Relaxed structures from a DFT study of gaseous Ir(acac)(CO); name: (acetylacetonato)(carbonyl)iridium

They can include metastable forms and fragments. An ion may have rearranged or come apart. Learned potentials proposed many of the starting structures.

The cation of Ir(acac)(CO) (6 C, 7 H, 1 Ir and 3 O atoms, charge +1, doublet), relaxed in ωB97X-D3(BJ):
17
pbc="F F F"
Ir -0.63 1.607 1.618
C -1.713 -1.705 -0.725
C -0.838 -0.62 -0.173
O -1.47 0.112 0.705
C 0.481 -0.472 -0.595
C 1.399 0.499 -0.154
C 2.793 0.554 -0.691
O 1.112 1.396 0.723
H -2.605 -1.252 -1.187
H -1.183 -2.312 -1.468
H -2.057 -2.347 0.1
H 0.835 -1.183 -1.341
H 2.988 -0.247 -1.413
H 3.504 0.484 0.146
H 2.951 1.532 -1.172
C -2.291 1.904 2.55
O -3.276 2.052 3.078

The anion of Ir(acac)(CO) (6 C, 7 H, 1 Ir and 3 O atoms, charge -1, doublet), relaxed in ωB97X-D3(BJ):
17
pbc="F F F"
Ir -0.844 1.723 1.821
C -1.588 -1.913 -0.966
C -0.88 -0.752 -0.274
O -1.562 -0.115 0.554
C 0.479 -0.503 -0.629
C 1.289 0.513 -0.099
C 2.721 0.632 -0.598
O 0.967 1.375 0.772
H -2.485 -1.529 -1.477
H -0.95 -2.436 -1.694
H -1.928 -2.629 -0.2
H 0.928 -1.159 -1.377
H 2.974 -0.126 -1.353
H 3.407 0.536 0.259
H 2.868 1.637 -1.025
C -2.233 2.217 2.817
O -3.163 2.53 3.469
